Relaxed structures from a DFT study of an N vacancy near the interface of Si3N4 on the polar faces of GaN

They can include metastable forms and reference structures, such as a clean host or a free molecule. Learned potentials proposed many of the starting structures, and made any amorphous part.

A periodic cell (Ga75H21N145Si50, charge -4, net moment 1 μB), relaxed in r2SCAN:
291
Lattice="11.4786 0 0 -0.4415 11.4701 0 -0.2932 -0.2245 23.9293" pbc="T T T"
H 7.191 10.328 0.003
N 10.154 1.247 0.421
N 0.01 6.656 0.515
N 9.172 4.429 0.678
N 10.525 9.682 0.704
N 1.674 0.446 0.819
N 6.98 1.977 0.778
N 3.819 2.726 0.837
N 0.738 3.589 0.84
N 6.106 4.984 0.765
N 8.232 7.357 0.85
N 2.135 8.852 0.841
N 4.281 11.091 0.779
N 3.018 5.796 0.87
N 5.221 8.082 0.878
N 7.39 10.416 0.987
Ga 10.07 7.885 1.236
Ga 8.726 2.515 1.28
Ga 9.211 10.995 1.3
Ga 0.387 1.69 1.367
Ga 5.68 3.173 1.426
Ga 4.717 6.268 1.434
Ga 1.729 7.032 1.423
Ga 0.819 10.195 1.381
Ga 6.515 0.292 1.463
Ga 3.353 0.908 1.467
Ga 2.563 4.1 1.484
Ga 10.933 4.915 1.463
Ga 7.828 5.571 1.463
Ga 6.96 8.625 1.538
Ga 3.88 9.339 1.507
N 9.996 7.945 3.143
N 0.352 1.755 3.33
N 8.789 2.541 3.282
N 0.806 10.124 3.342
N 9.192 10.979 3.266
N 6.513 0.212 3.403
N 3.468 0.947 3.403
N 5.647 3.263 3.372
N 2.567 3.998 3.411
N 10.97 4.894 3.379
N 7.864 5.558 3.369
N 4.791 6.313 3.389
N 1.614 7.066 3.395
N 6.952 8.633 3.432
N 3.872 9.355 3.419
Ga 10.498 9.671 3.928
Ga 1.673 0.447 3.995
Ga 10.083 1.26 3.99
Ga 7.019 2.01 3.987
Ga 3.898 2.73 4.044
Ga 0.791 3.532 4.025
Ga 9.234 4.304 4.029
Ga 6.101 5.034 4.035
Ga 2.99 5.806 4.018
Ga 8.32 7.362 3.974
Ga 7.443 10.436 3.998
Ga 5.203 8.082 4.067
Ga 2.079 8.825 4.056
Ga 4.328 11.145 4.069
Ga -0.226 6.755 4.15
N 10.11 1.221 5.948
N 7.049 1.981 5.946
N 8.305 7.342 5.91
N 10.527 9.679 5.885
N 7.455 10.407 5.942
N 1.719 0.409 5.953
N 3.951 2.697 5.989
N 0.876 3.43 5.961
N 9.342 4.319 5.972
N 6.164 5.009 5.971
N 3.098 5.742 5.959
N 5.232 8.078 5.995
N 2.096 8.737 5.994
N 4.348 11.111 6.007
Ga 10.21 7.766 6.298
Ga 6.573 0.195 6.603
Ga 3.467 0.926 6.63
Ga 0.405 1.686 6.622
Ga 8.823 2.525 6.59
Ga 5.715 3.225 6.607
Ga 2.623 3.975 6.611
Ga 7.951 5.545 6.556
Ga 4.824 6.278 6.607
Ga 7.017 8.618 6.57
Ga 3.862 9.307 6.619
Ga 0.826 10.086 6.582
Ga 9.223 10.902 6.588
Ga -0.253 4.896 6.657
Ga 1.601 6.844 6.653
N 10.18 7.8 8.359
N 8.791 2.461 8.545
N 7.924 5.529 8.502
N 7.042 8.604 8.514
N 0.884 10.117 8.544
N 9.256 10.869 8.541
N 6.586 0.171 8.567
N 3.484 0.937 8.593
N 0.429 1.683 8.597
N 5.706 3.214 8.565
N 2.621 3.983 8.581
N 11.031 4.714 8.634
N 4.834 6.266 8.559
N 1.787 7.059 8.612
N 3.936 9.334 8.564
Ga 9.242 4.254 9.145
Ga -0.008 6.552 9.121
Ga 8.413 7.328 9.05
Ga 5.283 8.062 9.143
Ga 10.603 9.573 9.135
Ga 10.124 1.185 9.197
Ga 7.036 1.949 9.204
Ga 3.938 2.72 9.227
Ga 6.176 5 9.156
Ga 3.064 5.766 9.221
Ga 2.175 8.831 9.225
Ga 7.495 10.375 9.196
Ga 4.367 11.115 9.182
Ga 1.733 0.399 9.272
Ga 0.875 3.458 9.267
N 8.389 7.353 10.994
N 10.107 1.218 11.125
N 9.217 4.297 11.086
N 6.177 4.979 11.111
N -0.022 6.585 11.06
N 5.292 8.035 11.086
N 10.669 9.601 11.101
N 4.334 11.08 11.134
N 7.028 1.938 11.183
N 3.936 2.734 11.197
N 3.05 5.771 11.173
N 2.197 8.815 11.197
N 7.5 10.383 11.157
N 1.757 0.406 11.282
N 0.873 3.49 11.268
Ga 10.992 4.826 11.636
Ga 8.816 2.505 11.741
Ga 7.911 5.611 11.697
Ga 4.839 6.243 11.704
Ga 10.136 7.865 11.687
Ga 7.059 8.587 11.683
Ga 3.972 9.269 11.748
Ga 6.556 0.122 11.753
Ga 3.534 0.939 11.837
Ga 5.715 3.215 11.783
Ga 1.707 7.031 11.801
Ga 0.37 1.675 11.869
Ga 2.631 4.025 11.932
Ga 9.322 10.885 11.883
Ga 0.918 10.072 11.967
H 0.228 1.582 13.416
H 3.973 1.226 13.548
N 6.082 -0.03 13.576
N 8.919 2.948 13.604
N 10.804 5.191 13.589
N 8.097 5.788 13.63
N 5.01 6.116 13.613
N 10.016 7.813 13.607
N 6.993 8.274 13.588
N 1.419 7.119 13.744
N 5.574 3.202 13.832
N 2.952 4.269 13.817
N 4.072 8.681 13.763
H -0.007 4.529 14.006
N 1.577 9.807 13.987
H 6.541 3.405 14.101
Si 9.152 4.575 14.078
Si 8.417 7.432 14.13
H 4.279 9.628 14.121
N 8.913 0.104 14.177
Si -0.207 6.832 14.246
Si 5.507 7.618 14.191
Si 4.565 4.655 14.343
Si 5.425 1.316 14.508
H 0.426 2.664 14.454
Si 2.391 8.337 14.482
H 9.257 11.018 14.524
Si 6.884 11.254 14.716
Si 8.733 1.748 14.813
N 0.546 3.39 15.174
N 7.093 1.455 15.331
Si 2.173 3.892 15.27
Si 0.877 10.596 15.253
N 1.486 0.806 15.52
N 10.66 10.635 15.705
N 9.208 4.36 15.757
N 4.574 0.394 15.944
N 3.355 2.712 15.861
N 5.697 7.64 15.916
N 8.474 7.888 15.85
N 10.052 1.867 15.991
N -0.384 6.8 16.013
N 6.52 10.174 15.964
N 4.702 4.816 16.089
Si 10.607 3.474 16.185
N 2.803 8.035 16.184
Si -0.146 0.806 16.283
Si 2.983 1.152 16.305
N 1.95 5.248 16.404
H 9.067 5.163 16.354
Si 7.03 8.601 16.438
Si 9.807 7.601 16.89
Si 4.374 7.916 16.908
N 1.294 10.04 16.915
Si 5.214 10.848 16.942
H 6.354 2.005 17.013
Si 4.527 3.323 16.976
Si 0.499 5.76 17.149
Si 3.449 5.382 17.199
Si -0.356 10.206 17.314
N 11.069 4.227 17.623
Si 2.503 9.154 17.609
N 4.24 9.542 17.584
N 5.674 2.336 17.717
H 6.809 6.046 17.829
N 2.546 1.359 17.948
N -0.154 0.318 18.017
N 10.31 8.919 17.951
N 9.391 6.449 18.084
N 4.064 6.682 18.105
N 6.84 0.114 18.185
N 3.491 3.994 18.199
N 7.092 8.761 18.159
H 1.969 0.638 18.353
H 8.765 2.144 18.587
N 0.604 6.749 18.589
Si 7.923 5.998 18.789
Si 2.654 2.738 18.942
Si 7.361 10.359 18.88
Si 5.911 1.276 19.145
N 9.628 2.212 19.122
Si 10.055 3.893 19.053
N 8.345 4.432 19.332
N 2.091 8.847 19.346
Si 10.353 0.693 19.423
Si 10.563 6.519 19.367
N 8.966 10.675 19.506
Si 10.1 9.303 19.648
Si 6.494 8.127 19.722
Si 4.27 6.274 19.826
N 4.96 -0.053 19.949
Si 1.597 7.267 19.948
N 1.277 3.036 19.962
N 3.786 2.311 20.135
N 10.916 4.986 20.075
N 5.418 4.902 20.161
N 7.491 6.86 20.243
N 2.559 5.86 20.275
N 9.893 7.775 20.314
N 4.887 7.919 20.277
N 6.62 9.757 20.314
N 6.385 2.481 20.362
Si 7.105 4.044 20.438
N 2.128 0.322 20.518
Si 1.108 4.655 20.62
N -0.041 9.894 20.608
Si 1.706 10.067 20.59
Si 3.761 0.749 20.801
Si 4.882 3.372 20.757
Si 4.769 9.748 20.802
N 10.978 0.944 21.12
Si 1.113 1.606 21.057
H -0.398 10.717 21.113
Si 8.69 7.375 21.468
H 0.161 8.233 21.518
N 0.699 7.368 21.552
N 3.127 9.88 21.673
Si 7.248 10.11 21.913
N 8.348 0.297 22.136
N 7.351 4.308 22.17
N 0.761 4.834 22.319
N 9.537 6.032 22.345
N 8.194 8.759 22.288
N 4.503 3.641 22.411
N 5.514 10.16 22.395
H 7.561 0.826 22.534
N 4.065 0.944 22.473
Si 9.803 1.26 22.516
N 1.661 2.315 22.533
N 10.11 3.046 22.504
H 5.483 6.111 22.554
Si -0.17 6.245 22.658
Si 8.959 4.404 22.844
Si 5.773 4.719 22.958
Si 4.034 10.832 22.971
Si 3.411 2.411 23.055
Si 0.36 3.361 23.055
H 10.201 9.509 23.613
H 1.901 8.592 23.749
H 7.822 7.248 23.773
H 4.947 7.902 23.788

A periodic cell (Ga75H21N145Si50, charge -4, net moment 1 μB), relaxed in r2SCAN:
291
Lattice="11.4786 0 0 -0.4415 11.4701 0 -0.2932 -0.2245 23.9293" pbc="T T T"
H 7.341 10.393 0.062
N 0.046 6.619 0.517
N 10.067 1.254 0.686
N 9.175 4.39 0.691
N 6.963 1.975 0.828
N 3.825 2.709 0.827
N 0.772 3.545 0.822
N 6.136 4.972 0.759
N 3.084 5.756 0.784
N 2.168 8.893 0.784
N 10.517 9.637 0.845
N 4.298 11.098 0.786
N 1.662 0.452 0.887
N 8.328 7.357 0.946
N 5.272 8.079 0.89
N 7.419 10.411 1.065
Ga 8.705 2.492 1.34
Ga 1.822 7.039 1.287
Ga 0.36 1.685 1.423
Ga 5.668 3.174 1.43
Ga 10.955 4.858 1.417
Ga 4.752 6.258 1.407
Ga 10.169 7.822 1.411
Ga 0.825 10.194 1.408
Ga 6.523 0.281 1.48
Ga 3.354 0.908 1.476
Ga 2.568 4.093 1.452
Ga 7.856 5.561 1.464
Ga 3.916 9.341 1.49
Ga 9.228 10.981 1.45
Ga 7.01 8.613 1.57
N 1.781 7.137 3.214
N 8.76 2.516 3.34
N 10.954 4.84 3.316
N 6.529 0.207 3.429
N 3.46 0.966 3.423
N 0.343 1.767 3.397
N 5.628 3.275 3.386
N 2.548 4.026 3.396
N 7.865 5.559 3.38
N 4.821 6.329 3.37
N 10.153 7.81 3.361
N 3.929 9.391 3.399
N 0.801 10.138 3.376
N 9.222 10.918 3.401
N 7.015 8.615 3.472
Ga 1.658 0.465 4.017
Ga 10.073 1.247 4.04
Ga 6.987 2.013 4.003
Ga 3.866 2.764 4.043
Ga 0.767 3.562 4.041
Ga 9.211 4.289 4.008
Ga 6.098 5.047 4.032
Ga 3.013 5.84 3.972
Ga 8.384 7.334 4.045
Ga 2.13 8.876 3.997
Ga 10.54 9.599 4.05
Ga 5.234 8.096 4.056
Ga 7.446 10.426 4.051
Ga 4.334 11.176 4.073
Ga 0.104 6.593 4.171
N 9.108 4.239 5.939
N 2.982 5.854 5.932
N 2.158 8.972 5.935
N 1.639 0.496 5.985
N 10.061 1.215 5.999
N 6.951 1.995 5.963
N 3.844 2.781 5.99
N 0.714 3.617 5.994
N 6.065 5.058 5.972
N 8.316 7.355 5.971
N 5.215 8.125 5.989
N 10.508 9.564 5.995
N 7.429 10.428 5.995
N 4.324 11.198 6.011
Ga 1.499 7.159 6.398
Ga 6.533 0.223 6.622
Ga 3.406 0.993 6.624
Ga 0.335 1.807 6.634
Ga 8.72 2.488 6.605
Ga 5.625 3.271 6.601
Ga 2.502 4.089 6.595
Ga 10.81 5.044 6.599
Ga 7.851 5.571 6.566
Ga 4.726 6.338 6.591
Ga 7.003 8.627 6.587
Ga 3.884 9.4 6.61
Ga 0.776 10.151 6.618
Ga 9.219 10.871 6.628
Ga 10.201 7.628 6.705
N 7.853 5.59 8.51
N 4.753 6.328 8.537
N 1.674 7.105 8.473
N 6.97 8.648 8.536
N 6.521 0.214 8.58
N 3.422 0.993 8.578
N 0.363 1.748 8.608
N 8.72 2.512 8.563
N 5.639 3.265 8.552
N 2.549 4.042 8.559
N 10.964 4.783 8.619
N 3.867 9.386 8.553
N 0.793 10.167 8.596
N 9.192 10.933 8.591
N 10.062 7.949 8.679
Ga 9.175 4.32 9.141
Ga 6.096 5.06 9.139
Ga -0.081 6.617 9.131
Ga 5.206 8.115 9.139
Ga 10.06 1.251 9.198
Ga 6.956 2 9.209
Ga 3.867 2.781 9.218
Ga 0.807 3.533 9.248
Ga 2.965 5.839 9.161
Ga 8.303 7.375 9.152
Ga 2.101 8.854 9.186
Ga 7.423 10.418 9.197
Ga 4.29 11.167 9.183
Ga 1.679 0.459 9.267
Ga 10.523 9.704 9.304
N 10.039 1.264 11.143
N 9.16 4.359 11.077
N 6.114 5.057 11.067
N 2.987 5.823 11.123
N -0.068 6.648 11.075
N 8.315 7.394 11.075
N 5.231 8.101 11.078
N 4.257 11.131 11.114
N 1.685 0.44 11.24
N 6.957 1.982 11.178
N 3.88 2.78 11.163
N 2.133 8.847 11.167
N 7.414 10.423 11.161
N 0.819 3.535 11.264
N 10.54 9.765 11.35
Ga 10.944 4.877 11.634
Ga 8.739 2.577 11.701
Ga 7.831 5.641 11.727
Ga 4.771 6.307 11.685
Ga 10.08 7.911 11.726
Ga 6.985 8.623 11.716
Ga 3.912 9.328 11.748
Ga 6.449 0.173 11.752
Ga 0.334 1.72 11.848
Ga 5.649 3.293 11.784
Ga 1.667 7.064 11.806
Ga 3.45 0.994 11.866
Ga 2.601 4.071 11.921
Ga 9.114 11.016 11.875
Ga 0.917 10.121 11.991
H 3.656 1.059 13.434
H 0.195 1.498 13.386
N 8.945 2.938 13.556
N 10.791 5.194 13.584
N 4.92 6.257 13.585
N 10.003 7.811 13.638
N 7.007 8.321 13.616
N 5.67 11.284 13.574
N 5.663 3.503 13.689
N 8.076 5.776 13.652
N 1.413 7.119 13.742
N 2.97 4.309 13.79
N 4.059 8.763 13.76
N 9.042 -0.042 13.919
N 1.576 9.792 13.946
H 6.623 3.69 13.966
H -0.01 4.526 13.983
Si 9.149 4.562 14.078
H 4.227 9.719 14.11
Si 8.407 7.417 14.155
Si 5.487 7.703 14.196
Si 4.596 4.742 14.285
Si -0.208 6.826 14.257
H 0.477 2.643 14.422
H 9.358 10.942 14.449
Si 2.404 8.328 14.474
Si 5.532 1.155 14.613
Si 6.984 11.092 14.629
Si 8.816 1.677 14.692
N 0.586 3.375 15.13
Si 2.221 3.874 15.244
Si 0.919 10.564 15.239
N 7.259 1.288 15.262
N 1.538 0.767 15.493
N 10.692 10.592 15.639
N 9.225 4.307 15.746
N 3.386 2.68 15.827
N 10.115 1.809 15.86
N 5.706 7.632 15.911
N 8.485 7.827 15.872
N 4.622 0.285 15.995
N 4.722 4.822 16.042
N -0.363 6.765 16.014
N 6.618 10.13 15.978
Si 10.641 3.427 16.141
Si -0.095 0.764 16.228
N 2.827 8.017 16.169
Si 3.039 1.12 16.285
H 9.097 5.102 16.357
N 1.982 5.213 16.403
Si 7.057 8.548 16.471
Si 4.594 3.303 16.897
Si 9.831 7.556 16.9
Si 4.39 7.877 16.915
N 1.308 9.991 16.891
H 6.443 1.968 17.015
Si 5.273 10.778 16.975
Si 0.528 5.717 17.144
Si 3.489 5.346 17.185
Si -0.352 10.167 17.27
N 11.094 4.184 17.584
Si 2.527 9.126 17.607
N 4.274 9.484 17.608
N 5.736 2.315 17.671
H 6.834 6.019 17.832
N -0.14 0.287 17.93
N 2.584 1.327 17.917
N 10.33 8.886 17.937
N 9.418 6.406 18.09
N 4.089 6.644 18.103
N 6.861 0.072 18.196
N 3.58 3.954 18.16
N 7.108 8.721 18.182
H 2.02 0.606 18.338
H 8.747 2.133 18.453
N 0.625 6.708 18.586
Si 7.945 5.966 18.795
Si 2.743 2.706 18.902
Si 7.395 10.326 18.904
N 9.616 2.184 18.977
Si 10.067 3.854 19.01
Si 5.916 1.253 19.141
Si 10.38 0.696 19.335
N 8.372 4.404 19.33
N 2.114 8.811 19.343
Si 10.588 6.474 19.377
N 9.005 10.654 19.468
Si 10.131 9.28 19.645
Si 6.526 8.089 19.744
Si 4.3 6.237 19.825
N 1.401 3.035 19.932
Si 1.621 7.231 19.943
N 5.013 -0.12 19.965
N 3.908 2.231 20.055
N 10.949 4.923 20.052
N 5.452 4.864 20.162
N 2.59 5.831 20.271
N 7.518 6.816 20.253
N 9.914 7.744 20.316
N 4.917 7.879 20.289
N 6.676 9.71 20.348
N 6.444 2.44 20.358
Si 7.147 4.003 20.439
N 2.19 0.286 20.478
Si 1.154 4.617 20.608
N -0.016 9.876 20.607
Si 1.731 10.038 20.584
Si 4.934 3.325 20.749
Si 3.81 0.695 20.789
Si 4.803 9.7 20.822
N 11.045 0.981 20.908
Si 1.152 1.58 20.97
H -0.361 10.759 21.026
N 0.713 7.317 21.549
Si 8.718 7.313 21.48
H 0.178 8.186 21.523
N 3.15 9.843 21.686
Si 7.287 10.038 21.963
N 8.432 0.177 22.233
N 7.374 4.261 22.174
N 0.774 4.772 22.309
N 9.561 5.958 22.343
N 8.207 8.665 22.344
N 4.525 3.598 22.396
N 5.539 10.104 22.423
H 7.642 0.79 22.46
N 4.097 0.915 22.463
N 1.691 2.259 22.486
H 5.506 6.079 22.546
Si 9.964 1.075 22.646
N 10.135 2.944 22.556
Si -0.157 6.183 22.648
Si 8.986 4.312 22.849
Si 5.796 4.686 22.944
Si 3.419 2.375 23.037
Si 0.371 3.276 23.028
Si 4.065 10.808 22.972
H 1.939 8.731 23.694
H 5.026 7.918 23.801
H 10.129 9.422 23.755
H 8.005 7.31 23.866

A periodic cell (Ga75H21N145Si50, charge -3), relaxed in r2SCAN:
291
Lattice="11.4786 0 0 -0.4415 11.4701 0 -0.2932 -0.2245 23.9293" pbc="T T T"
H 7.178 10.334 0.006
N 10.151 1.249 0.424
N 0.009 6.653 0.519
N 9.174 4.428 0.682
N 10.522 9.683 0.709
N 1.67 0.447 0.823
N 6.979 1.978 0.785
N 3.82 2.725 0.839
N 0.739 3.588 0.841
N 6.105 4.986 0.766
N 2.131 8.854 0.848
N 4.281 11.091 0.782
N 3.014 5.798 0.877
N 8.232 7.358 0.854
N 5.218 8.085 0.883
N 7.387 10.418 0.989
Ga 10.069 7.886 1.24
Ga 8.725 2.52 1.277
Ga 9.206 10.995 1.299
Ga 0.386 1.691 1.37
Ga 5.678 3.176 1.426
Ga 4.715 6.27 1.433
Ga 1.726 7.034 1.429
Ga 0.816 10.197 1.386
Ga 6.511 0.293 1.467
Ga 3.35 0.908 1.468
Ga 2.563 4.099 1.484
Ga 10.936 4.915 1.461
Ga 7.826 5.572 1.464
Ga 6.958 8.627 1.539
Ga 3.876 9.34 1.512
N 9.992 7.949 3.149
N 0.346 1.758 3.335
N 8.786 2.546 3.281
N 0.797 10.129 3.348
N 9.184 10.985 3.266
N 6.506 0.216 3.407
N 3.458 0.95 3.406
N 5.642 3.268 3.373
N 2.561 4.002 3.412
N 10.966 4.899 3.378
N 7.86 5.563 3.372
N 4.785 6.318 3.39
N 1.606 7.072 3.402
N 6.946 8.637 3.435
N 3.862 9.359 3.425
Ga 10.489 9.679 3.931
Ga 1.664 0.45 4.002
Ga 10.076 1.264 3.994
Ga 7.013 2.016 3.983
Ga 3.892 2.735 4.043
Ga 0.786 3.535 4.023
Ga 9.23 4.31 4.028
Ga 6.094 5.04 4.033
Ga 2.984 5.81 4.017
Ga 8.315 7.368 3.977
Ga 7.436 10.441 3.999
Ga 5.196 8.087 4.067
Ga 2.068 8.831 4.064
Ga 4.319 11.15 4.07
Ga -0.233 6.758 4.152
N 7.042 1.994 5.945
N 8.3 7.356 5.918
N 10.51 9.698 5.891
N 7.443 10.417 5.947
N 1.703 0.412 5.966
N 10.097 1.232 5.954
N 3.94 2.705 5.989
N 0.867 3.436 5.961
N 9.339 4.336 5.974
N 6.155 5.02 5.97
N 3.086 5.75 5.959
N 5.218 8.086 5.996
N 2.072 8.742 6.007
N 4.333 11.118 6.01
Ga 10.193 7.8 6.312
Ga 6.558 0.207 6.597
Ga 3.452 0.935 6.63
Ga 0.392 1.695 6.626
Ga 8.815 2.54 6.591
Ga 5.703 3.236 6.602
Ga 2.614 3.982 6.611
Ga 7.94 5.558 6.555
Ga 4.813 6.285 6.606
Ga 7.001 8.627 6.569
Ga 3.844 9.313 6.618
Ga 0.802 10.093 6.606
Ga 9.207 10.916 6.597
Ga -0.251 4.905 6.656
Ga 1.591 6.846 6.659
N 10.162 7.845 8.403
N 7.909 5.55 8.501
N 7.018 8.614 8.517
N 6.562 0.184 8.564
N 3.461 0.95 8.594
N 0.409 1.7 8.607
N 8.778 2.48 8.551
N 5.689 3.227 8.56
N 2.606 3.993 8.583
N 11.02 4.74 8.635
N 4.817 6.274 8.559
N 1.77 7.069 8.617
N 3.911 9.342 8.563
N 0.843 10.126 8.588
N 9.229 10.89 8.564
Ga 9.23 4.281 9.132
Ga -0.026 6.578 9.128
Ga 8.394 7.346 9.059
Ga 5.258 8.069 9.14
Ga 10.107 1.207 9.195
Ga 7.016 1.965 9.191
Ga 3.924 2.731 9.228
Ga 6.162 5.012 9.154
Ga 3.048 5.775 9.222
Ga 2.155 8.84 9.229
Ga 10.564 9.618 9.205
Ga 7.46 10.383 9.177
Ga 4.339 11.125 9.172
Ga 1.716 0.417 9.285
Ga 0.861 3.477 9.269
N 8.377 7.372 11.004
N 10.084 1.231 11.144
N 9.209 4.327 11.071
N 6.167 4.986 11.112
N -0.043 6.628 11.068
N 5.268 8.038 11.087
N 4.3 11.085 11.123
N 7.013 1.947 11.172
N 3.928 2.745 11.2
N 3.033 5.779 11.175
N 2.17 8.825 11.201
N 7.452 10.381 11.152
N 1.738 0.423 11.301
N 0.855 3.507 11.278
N 10.581 9.717 11.281
Ga 10.98 4.857 11.634
Ga 6.506 0.136 11.718
Ga 8.792 2.549 11.705
Ga 7.898 5.624 11.697
Ga 4.822 6.244 11.708
Ga 10.113 7.892 11.719
Ga 7.028 8.575 11.686
Ga 3.52 0.954 11.846
Ga 5.705 3.225 11.788
Ga 1.695 7.04 11.81
Ga 3.952 9.275 11.753
Ga 9.163 10.97 11.836
Ga 0.362 1.698 11.875
Ga 2.624 4.035 11.94
Ga 0.937 10.091 12.001
H 0.182 1.537 13.416
N 6.106 -0.078 13.546
H 4.027 1.218 13.553
N 8.954 2.944 13.564
N 10.806 5.195 13.588
N 8.098 5.777 13.63
N 5.021 6.106 13.613
N 10.012 7.817 13.631
N 6.999 8.272 13.592
N 2.968 4.262 13.819
N 1.418 7.114 13.751
N 4.072 8.669 13.764
N 5.605 3.18 13.853
N 9.006 0.006 13.977
H 0.001 4.532 13.995
N 1.59 9.799 13.989
H 6.572 3.4 14.107
Si 9.162 4.568 14.073
Si 8.415 7.416 14.143
H 4.278 9.614 14.125
Si 5.51 7.609 14.195
Si -0.205 6.83 14.258
H 0.445 2.654 14.447
Si 4.581 4.643 14.351
Si 5.475 1.279 14.49
Si 2.398 8.323 14.49
H 9.31 10.97 14.495
Si 6.943 11.185 14.637
Si 8.798 1.708 14.722
N 0.559 3.38 15.165
N 7.197 1.378 15.258
Si 2.186 3.885 15.273
Si 0.906 10.583 15.265
N 1.52 0.793 15.513
N 9.21 4.331 15.747
N 10.68 10.628 15.689
N 4.628 0.402 15.928
N 10.08 1.829 15.924
N 3.371 2.711 15.862
N 5.706 7.637 15.914
N 8.479 7.859 15.858
N 6.586 10.166 15.944
N -0.378 6.783 16.018
N 4.717 4.816 16.093
Si 10.612 3.449 16.17
N 2.812 8.025 16.188
Si -0.112 0.796 16.273
Si 3.02 1.149 16.296
H 9.069 5.13 16.35
N 1.96 5.236 16.409
Si 7.046 8.584 16.443
Si 9.815 7.581 16.896
Si 4.386 7.91 16.909
N 1.302 10.027 16.919
Si 5.261 10.845 16.925
H 6.392 2.009 17.024
Si 4.545 3.322 16.975
Si 3.46 5.376 17.204
Si 0.506 5.742 17.152
Si -0.352 10.196 17.309
N 11.071 4.202 17.612
Si 2.521 9.15 17.611
N 4.261 9.548 17.56
N 5.7 2.335 17.709
H 6.818 6.038 17.831
N 2.58 1.342 17.94
N 10.313 8.91 17.945
N -0.146 0.313 18.005
N 9.401 6.431 18.088
N 4.076 6.678 18.108
N 6.857 0.109 18.178
N 3.508 3.985 18.2
N 7.097 8.755 18.159
H 2.025 0.609 18.354
H 8.752 2.131 18.611
N 0.611 6.737 18.589
Si 7.93 5.987 18.792
Si 2.671 2.724 18.938
Si 7.373 10.351 18.882
Si 10.059 3.88 19.048
Si 5.92 1.268 19.146
N 9.635 2.199 19.113
N 8.352 4.421 19.335
N 2.108 8.839 19.345
Si 10.362 0.684 19.419
Si 10.572 6.505 19.372
N 8.979 10.666 19.503
Si 10.11 9.292 19.646
Si 6.503 8.12 19.724
Si 4.28 6.267 19.829
N 4.973 -0.064 19.95
Si 1.607 7.258 19.947
N 1.294 3.024 19.96
N 3.805 2.297 20.128
N 10.927 4.969 20.07
N 5.428 4.894 20.164
N 7.5 6.854 20.244
N 2.569 5.851 20.274
N 9.902 7.765 20.313
N 4.896 7.915 20.279
N 6.632 9.752 20.316
N 6.396 2.472 20.363
Si 7.113 4.036 20.442
N 2.138 0.315 20.515
Si 1.119 4.644 20.618
N -0.03 9.887 20.6
Si 1.717 10.059 20.589
Si 3.773 0.738 20.802
Si 4.892 3.363 20.759
Si 4.779 9.74 20.805
N 10.984 0.938 21.122
Si 1.123 1.598 21.057
H -0.388 10.708 21.108
Si 8.699 7.368 21.468
H 0.169 8.226 21.516
N 0.707 7.361 21.552
N 3.137 9.876 21.674
Si 7.258 10.102 21.916
N 8.356 0.291 22.136
N 7.356 4.303 22.174
N 0.769 4.828 22.318
N 9.545 6.025 22.345
N 8.205 8.752 22.291
N 4.507 3.635 22.411
N 5.523 10.154 22.399
H 7.565 0.82 22.525
N 4.072 0.939 22.475
Si 9.802 1.262 22.513
N 1.665 2.308 22.535
N 10.113 3.043 22.506
H 5.486 6.111 22.553
Si -0.163 6.239 22.658
Si 8.963 4.401 22.846
Si 5.776 4.719 22.956
Si 4.042 10.827 22.973
Si 3.416 2.406 23.056
Si 0.366 3.357 23.055
H 10.196 9.504 23.617
H 7.824 7.252 23.776
H 4.944 7.906 23.793
H 1.896 8.593 23.757
